Relaxed structures: P42/mnm CrO2(100) on Pnnm CuSe2(101)

6 cells of CrO2(100) on 2 of CuSe2(101), with [010] along [1-1-1]; the film is strained by +0.8% and −0.3% in the plane and −0.3% along its normal. The learned potential PET-MAD placed the film on the substrate, for up to three pairs of terminations. DFT then relaxed up to 6 Å on each side of the interface, with the rest of the substrate held and the rest of the film rigid, and the same atoms of each slab alone.

The interface (36 Cr, 16 Cu, 72 O and 32 Se atoms), relaxed in r2SCAN+rVV10:
156
Lattice="6.1953 6.2471 0 -6.1953 6.2471 0 0 0 38.4" pbc="T T F"
Se 0.744 2.771 7.017
Se -3.842 5.895 7.021
Se 2.354 5.896 7.021
Se 0.744 9.018 7.017
Cu 0.123 0.475 7.789
Cu -3.223 3.602 7.794
Cu 2.972 3.603 7.794
Cu 0.123 6.722 7.789
Se -0.745 4.31 8.021
Se -2.352 7.436 8.024
Se 3.843 7.436 8.024
Se -0.745 10.557 8.021
Se 2.347 3.689 10.159
Se -5.447 6.812 10.156
Se 0.748 6.812 10.156
Se 2.347 9.936 10.159
Cu -0.048 4.447 10.554
Cu -3.052 7.575 10.561
Cu 3.143 7.575 10.561
Cu -0.048 10.694 10.554
Se -0.728 2.075 11.177
Se -2.369 5.199 11.177
Se 3.826 5.199 11.177
Se -0.728 8.322 11.177
Se 0.704 4.656 13.017
Se -3.76 7.739 13.031
Se 2.389 7.77 13.042
Se 0.676 10.857 13.046
Cu 0 2.277 13.545
Cu 3.138 5.374 13.55
Cu -3.076 5.348 13.576
Cu 0.025 8.492 13.682
Se 5.487 6.141 14.132
Se -2.393 2.965 14.203
Se -0.678 6.112 14.228
Se -2.373 9.209 14.193
Se 0.845 2.347 15.9
Se -3.802 5.473 15.915
Se 2.264 5.529 15.85
Se 0.728 8.747 16.16
Cu -0.02 0.129 16.578
Cu 3.083 3.202 16.62
Cu 3.154 9.293 16.646
Cu -0.049 6.155 16.655
Se -0.743 10.353 16.973
Se -0.561 3.72 17.096
Se -2.397 6.963 17.089
Se 3.581 6.843 17.195
O -0.063 0.851 18.465
O 2.861 3.907 18.508
O 0.632 6.3 18.5
O -2.658 3.118 18.619
O -4.52 5.013 18.709
O -1.352 8.117 18.693
Cr -0.876 2.497 19.495
Cr 2.243 5.58 19.454
Cr -5.06 6.518 19.642
Cr -1.947 9.665 19.593
Cr -3.117 4.467 19.676
Cr 0.081 7.574 19.661
O -3.291 6.302 20.243
O 0.809 2.073 20.303
O -1.301 4.2 20.263
O 3.926 5.184 20.271
O 1.838 7.297 20.288
O -0.172 9.363 20.28
O 1.282 4.646 20.779
O 4.387 7.762 20.799
O -0.756 6.735 20.89
O -2.817 8.83 20.872
O 2.327 9.873 20.942
O 0.26 11.932 20.874
Cr 1.677 2.995 21.697
Cr -0.36 5.031 21.72
Cr 4.764 6.108 21.708
Cr 2.739 8.143 21.735
Cr -2.46 7.138 21.771
Cr 0.619 10.229 21.796
O 0.028 3.382 22.532
O -2.035 5.458 22.546
O 3.125 6.493 22.536
O -4.112 7.562 22.546
O 1.067 8.569 22.566
O -1.029 10.673 22.551
O -0.493 0.785 23.042
O 2.603 3.91 23.047
O -2.542 2.853 23.055
O -4.627 4.947 23.073
O 0.551 5.977 23.051
O -1.52 8.069 23.07
Cr -0.906 2.433 23.915
Cr -2.965 4.52 23.917
Cr 2.187 5.554 23.918
Cr -5.038 6.608 23.914
Cr 0.13 7.638 23.923
Cr -1.946 9.727 23.921
O 0.743 2.013 24.768
O -1.322 4.095 24.768
O 3.841 5.137 24.768
O -3.387 6.178 24.768
O 1.776 7.219 24.768
O -0.289 9.301 24.768
O 1.26 4.616 25.23
O -0.805 6.698 25.23
O 4.357 7.739 25.23
O -2.871 8.781 25.23
O 2.292 9.822 25.23
O 0.227 11.904 25.23
Cr 1.681 2.958 26.098
Cr -0.384 5.041 26.098
Cr 4.779 6.082 26.098
Cr -2.449 7.123 26.098
Cr 2.713 8.164 26.098
Cr 0.648 10.247 26.098
O 0.037 3.383 26.965
O -2.028 5.465 26.965
O 3.135 6.506 26.965
O -4.093 7.548 26.965
O 1.069 8.589 26.965
O -0.996 10.671 26.965
O -0.479 0.78 27.428
O -2.544 2.862 27.428
O 2.618 3.904 27.428
O -4.61 4.945 27.428
O 0.553 5.986 27.428
O -1.512 8.068 27.428
Cr -0.901 2.438 28.295
Cr -2.966 4.52 28.295
Cr 2.197 5.561 28.295
Cr -5.031 6.602 28.295
Cr 0.132 7.644 28.295
Cr -1.933 9.726 28.295
O 0.743 2.013 29.162
O -1.322 4.095 29.162
O 3.841 5.137 29.162
O -3.387 6.178 29.162
O 1.776 7.219 29.162
O -0.289 9.301 29.162
O 1.26 4.616 29.625
O -0.805 6.698 29.625
O 4.357 7.739 29.625
O -2.871 8.781 29.625
O 2.292 9.822 29.625
O 0.227 11.904 29.625
Cr 1.681 2.958 30.492
Cr -0.384 5.041 30.492
Cr 4.779 6.082 30.492
Cr -2.449 7.123 30.492
Cr 2.713 8.164 30.492
Cr 0.648 10.247 30.492
O 0.037 3.383 31.36
O -2.028 5.465 31.36
O 3.135 6.506 31.36
O -4.093 7.548 31.36
O 1.069 8.589 31.36
O -0.996 10.671 31.36

The strained slab of P42/mnm CrO2(100) alone (36 Cr and 72 O atoms), relaxed in r2SCAN+rVV10:
108
Lattice="6.1953 6.2471 0 -6.1953 6.2471 0 0 0 25.92" pbc="T T F"
O -0.424 1.275 6.594
O -2.49 3.357 6.594
O 2.674 4.399 6.593
O -4.555 5.439 6.594
O 0.607 6.482 6.594
O -1.457 8.563 6.594
Cr -1.08 2.69 7.517
Cr -3.145 4.772 7.516
Cr 2.018 5.814 7.517
Cr -5.21 6.854 7.517
Cr -0.048 7.895 7.516
Cr -2.113 9.978 7.517
O 0.725 2.434 8.234
O -1.341 4.516 8.234
O 3.822 5.557 8.235
O -3.406 6.598 8.234
O 1.757 7.64 8.234
O -0.308 9.722 8.233
O 1.183 4.977 8.821
O -0.882 7.06 8.821
O 4.281 8.101 8.821
O -2.947 9.142 8.821
O 2.216 10.183 8.821
O 0.151 12.266 8.821
Cr 1.557 3.277 9.687
Cr -0.508 5.36 9.687
Cr 4.654 6.401 9.687
Cr -2.574 7.442 9.687
Cr 2.589 8.483 9.687
Cr 0.524 10.566 9.687
O -0.094 3.699 10.504
O -2.16 5.781 10.504
O 3.003 6.822 10.504
O -4.225 7.864 10.504
O 0.938 8.905 10.504
O -1.127 10.987 10.504
O -0.607 1.096 11.014
O -2.672 3.178 11.014
O 2.491 4.22 11.014
O -4.737 5.261 11.014
O 0.426 6.302 11.014
O -1.64 8.384 11.014
Cr -1.027 2.749 11.878
Cr -3.092 4.831 11.877
Cr 2.07 5.872 11.878
Cr -5.157 6.914 11.878
Cr 0.005 7.955 11.877
Cr -2.06 10.037 11.878
O 0.623 2.329 12.729
O -1.442 4.411 12.729
O 3.721 5.452 12.729
O -3.507 6.493 12.729
O 1.656 7.534 12.729
O -0.409 9.617 12.729
O 1.14 4.931 13.191
O -0.926 7.014 13.191
O 4.237 8.055 13.191
O -2.991 9.096 13.191
O 2.172 10.137 13.191
O 0.107 12.22 13.191
Cr 1.561 3.274 14.059
Cr -0.504 5.356 14.059
Cr 4.658 6.397 14.059
Cr -2.569 7.438 14.059
Cr 2.593 8.48 14.059
Cr 0.528 10.562 14.059
O -0.083 3.699 14.926
O -2.148 5.781 14.926
O 3.014 6.822 14.926
O -4.213 7.863 14.926
O 0.949 8.904 14.926
O -1.116 10.987 14.926
O -0.599 1.095 15.389
O -2.665 3.178 15.389
O 2.498 4.219 15.389
O -4.73 5.26 15.389
O 0.433 6.301 15.389
O -1.632 8.384 15.389
Cr -1.021 2.753 16.256
Cr -3.086 4.836 16.256
Cr 2.077 5.877 16.256
Cr -5.151 6.918 16.256
Cr 0.012 7.959 16.256
Cr -2.053 10.041 16.256
O 0.623 2.329 17.123
O -1.442 4.411 17.123
O 3.721 5.452 17.123
O -3.507 6.493 17.123
O 1.656 7.534 17.123
O -0.409 9.617 17.123
O 1.14 4.931 17.586
O -0.926 7.014 17.586
O 4.237 8.055 17.586
O -2.991 9.096 17.586
O 2.172 10.137 17.586
O 0.107 12.22 17.586
Cr 1.561 3.274 18.453
Cr -0.504 5.356 18.453
Cr 4.658 6.397 18.453
Cr -2.569 7.438 18.453
Cr 2.593 8.48 18.453
Cr 0.528 10.562 18.453
O -0.083 3.699 19.321
O -2.148 5.781 19.321
O 3.014 6.822 19.321
O -4.213 7.863 19.321
O 0.949 8.904 19.321
O -1.116 10.987 19.321
